Relaxed structures: Fm-3m NaH(100) on Fd-3m Ge(111)

6 cells of NaH(100) on 5 of Ge(111), with [01-1] along [1-21]; the film is strained by +3.0% and −0.9% in the plane and −0.2% along its normal. The learned potential PET-MAD placed the film on the substrate, for up to three pairs of terminations. DFT then relaxed up to 6 Å on each side of the interface, with the rest of the substrate held and the rest of the film rigid, and the same atoms of each slab alone.

The interface (70 Ge, 53 H and 48 Na atoms), relaxed in r2SCAN+rVV10:
171
Lattice="0 6.9296 0 -10.002 -3.4648 0 0 0 56" pbc="T T F"
H -7.991 -2.309 7.187
H -9.992 1.156 7.187
H -5.991 1.156 7.187
H -1.99 1.156 7.187
H -3.99 4.621 7.187
Ge -7.993 -2.308 8.728
Ge -9.993 1.157 8.728
Ge -5.992 1.157 8.728
Ge -1.992 1.157 8.728
Ge -3.992 4.622 8.728
Ge -9.994 -1.153 9.507
Ge -5.993 -1.153 9.507
Ge -7.994 2.312 9.507
Ge -3.993 2.312 9.507
Ge -1.992 5.776 9.507
Ge -9.995 -1.154 11.953
Ge -5.994 -1.154 11.953
Ge -7.994 2.31 11.953
Ge -3.993 2.311 11.953
Ge -1.993 5.775 11.953
Ge -7.995 0 12.775
Ge -3.994 0 12.775
Ge -9.995 3.465 12.775
Ge -5.994 3.465 12.775
Ge -1.993 3.465 12.775
Ge -8.002 0 15.224
Ge -4.001 0 15.224
Ge 0 0 15.224
Ge -6.001 3.465 15.224
Ge -2 3.465 15.224
Ge -8.002 -2.31 16.04
Ge -6.001 1.155 16.04
Ge -2 1.155 16.04
Ge -4.001 4.62 16.04
Ge 0 4.62 16.04
Ge -8.002 -2.31 18.49
Ge -6.001 1.155 18.49
Ge -2 1.155 18.49
Ge -4.001 4.62 18.49
Ge 0 4.62 18.49
Ge -6.001 -1.155 19.307
Ge -8.002 2.31 19.307
Ge -4.001 2.31 19.307
Ge 0 2.31 19.307
Ge -2 5.775 19.307
Ge -6.001 -1.155 21.757
Ge -8.002 2.31 21.757
Ge -4.001 2.31 21.757
Ge 0 2.31 21.757
Ge -2 5.775 21.757
Ge -8.002 0 22.574
Ge -4.001 0 22.574
Ge 0 0 22.574
Ge -6.001 3.465 22.574
Ge -2 3.465 22.574
Ge -10 -3.448 25.017
Ge -7.984 -0.002 25.019
Ge -3.994 0.01 25.028
Ge -6.003 3.474 25.027
Ge -2.013 3.462 25.018
Ge -5.994 1.164 25.847
Ge -4.013 4.629 25.847
Ge -0.003 4.622 25.78
Ge -8.006 -2.304 25.859
Ge -2.001 1.161 25.86
Ge -9.996 1.078 28.205
Ge -8 -2.193 28.314
Ge -5.896 1.125 28.306
Ge -1.985 1.272 28.315
Ge -4.091 4.588 28.306
Ge -7.991 2.318 28.89
Ge -2.009 5.784 28.89
Ge -10.001 -1.1 29.317
Ge -6.01 -1.127 29.309
Ge -3.991 2.336 29.31
H -8.11 2.202 30.491
H -1.896 5.667 30.492
Na -0.006 0.013 31.279
Na -3.676 -0.212 31.614
Na -6.345 3.252 31.624
Na -6.569 -0.639 32.244
Na -0.009 2.674 32.24
Na -3.45 2.826 32.245
H -8.248 -2.302 32.324
H -1.771 1.163 32.323
H -5.29 1.275 32.4
H -4.73 4.739 32.401
H -0.01 3.118 34.432
Na -8.301 -2.321 34.6
H -6.759 -0.478 34.618
Na -1.721 1.144 34.6
Na -5.044 1.24 34.646
H -3.263 2.987 34.619
Na -4.978 4.705 34.646
H -3.349 -0.496 34.747
Na -8.31 1.311 34.749
H -6.674 2.968 34.746
Na -1.713 4.777 34.749
H -0.01 6.384 34.661
H -8.346 -2.221 37.05
Na -6.679 -0.488 37.05
Na -3.345 -0.488 37.05
H -8.346 1.244 37.05
H -5.012 1.244 37.05
H -1.678 1.244 37.05
Na -6.679 2.976 37.05
Na -3.345 2.976 37.05
Na -0.011 2.976 37.05
H -5.012 4.709 37.05
H -1.678 4.709 37.05
Na -0.011 6.441 37.05
Na -8.346 -2.221 39.424
H -6.679 -0.488 39.424
H -3.345 -0.488 39.424
Na -8.346 1.244 39.424
Na -5.012 1.244 39.424
Na -1.678 1.244 39.424
H -6.679 2.976 39.424
H -3.345 2.976 39.424
H -0.011 2.976 39.424
Na -5.012 4.709 39.424
Na -1.678 4.709 39.424
H -0.011 6.441 39.424
H -8.346 -2.221 41.798
Na -6.679 -0.488 41.798
Na -3.345 -0.488 41.798
H -8.346 1.244 41.798
H -5.012 1.244 41.798
H -1.678 1.244 41.798
Na -6.679 2.976 41.798
Na -3.345 2.976 41.798
Na -0.011 2.976 41.798
H -5.012 4.709 41.798
H -1.678 4.709 41.798
Na -0.011 6.441 41.798
Na -8.346 -2.221 44.172
H -6.679 -0.488 44.172
H -3.345 -0.488 44.172
Na -8.346 1.244 44.172
Na -5.012 1.244 44.172
Na -1.678 1.244 44.172
H -6.679 2.976 44.172
H -3.345 2.976 44.172
H -0.011 2.976 44.172
Na -5.012 4.709 44.172
Na -1.678 4.709 44.172
H -0.011 6.441 44.172
H -8.343 -2.214 46.533
Na -6.668 -0.482 46.539
Na -3.334 -0.482 46.539
H -8.343 1.25 46.533
H -5.009 1.25 46.533
H -1.675 1.25 46.533
Na -6.668 2.983 46.539
Na -3.334 2.983 46.539
Na 0 2.983 46.539
H -5.009 4.715 46.533
H -1.675 4.715 46.533
Na 0 6.448 46.539
Na -8.343 -2.22 48.899
H -6.681 -0.484 48.921
H -3.347 -0.484 48.921
Na -8.343 1.245 48.899
Na -5.009 1.245 48.899
Na -1.675 1.245 48.899
H -6.681 2.981 48.921
H -3.347 2.981 48.921
H -0.013 2.981 48.921
Na -5.009 4.709 48.899
Na -1.675 4.709 48.899
H -0.013 6.446 48.921

The strained slab of Fm-3m NaH(100) alone (48 H and 48 Na atoms), relaxed in r2SCAN+rVV10:
96
Lattice="0 6.9296 0 -10.002 -3.4648 0 0 0 30.24" pbc="T T F"
H -8.351 -2.209 6.814
Na -9.999 -0.485 6.832
Na -6.669 -0.483 6.839
Na -3.338 -0.482 6.84
H -8.343 1.257 6.818
H -5.01 1.252 6.824
H -1.682 1.259 6.823
Na -6.678 2.989 6.837
Na -3.344 2.971 6.843
H -5.014 4.715 6.815
H -1.682 4.72 6.822
Na -0.011 6.45 6.838
Na -8.348 -2.216 9.199
H -6.68 -0.481 9.199
H -3.345 -0.478 9.206
Na -8.35 1.248 9.195
Na -1.679 1.247 9.203
Na -5.017 1.251 9.202
H -6.685 2.989 9.203
H -3.351 2.986 9.206
H -0.012 2.986 9.202
Na -5.012 4.714 9.207
Na -1.68 4.715 9.199
H -0.013 6.454 9.203
H -8.348 -2.213 11.555
Na -6.681 -0.48 11.555
Na -3.347 -0.48 11.555
H -8.348 1.252 11.555
H -5.014 1.252 11.555
H -1.68 1.252 11.555
Na -6.681 2.984 11.555
Na -3.347 2.984 11.555
Na -0.013 2.984 11.555
H -5.014 4.717 11.555
H -1.68 4.717 11.555
Na -0.013 6.449 11.555
Na -8.348 -2.213 13.929
H -6.681 -0.48 13.929
H -3.347 -0.48 13.929
Na -8.348 1.252 13.929
Na -5.014 1.252 13.929
Na -1.68 1.252 13.929
H -6.681 2.984 13.929
H -3.347 2.984 13.929
H -0.013 2.984 13.929
Na -5.014 4.717 13.929
Na -1.68 4.717 13.929
H -0.013 6.449 13.929
H -8.348 -2.213 16.303
Na -6.681 -0.48 16.303
Na -3.347 -0.48 16.303
H -8.348 1.252 16.303
H -5.014 1.252 16.303
H -1.68 1.252 16.303
Na -6.681 2.984 16.303
Na -3.347 2.984 16.303
Na -0.013 2.984 16.303
H -5.014 4.717 16.303
H -1.68 4.717 16.303
Na -0.013 6.449 16.303
Na -8.348 -2.213 18.677
H -6.681 -0.48 18.677
H -3.347 -0.48 18.677
Na -8.348 1.252 18.677
Na -5.014 1.252 18.677
Na -1.68 1.252 18.677
H -6.681 2.984 18.677
H -3.347 2.984 18.677
H -0.013 2.984 18.677
Na -5.014 4.717 18.677
Na -1.68 4.717 18.677
H -0.013 6.449 18.677
H -8.346 -2.206 21.038
Na -6.671 -0.474 21.044
Na -3.337 -0.474 21.044
H -8.346 1.258 21.038
H -5.012 1.258 21.038
H -1.678 1.258 21.038
Na -6.671 2.991 21.044
Na -3.337 2.991 21.044
Na -0.003 2.991 21.044
H -5.012 4.723 21.038
H -1.678 4.723 21.038
Na -0.003 6.456 21.044
Na -8.346 -2.212 23.404
H -6.684 -0.476 23.426
H -3.35 -0.475 23.426
Na -8.346 1.253 23.404
Na -5.012 1.253 23.404
Na -1.678 1.253 23.404
H -6.684 2.989 23.426
H -3.35 2.989 23.426
H -0.016 2.989 23.426
Na -5.012 4.717 23.404
Na -1.678 4.717 23.404
H -0.016 6.454 23.426
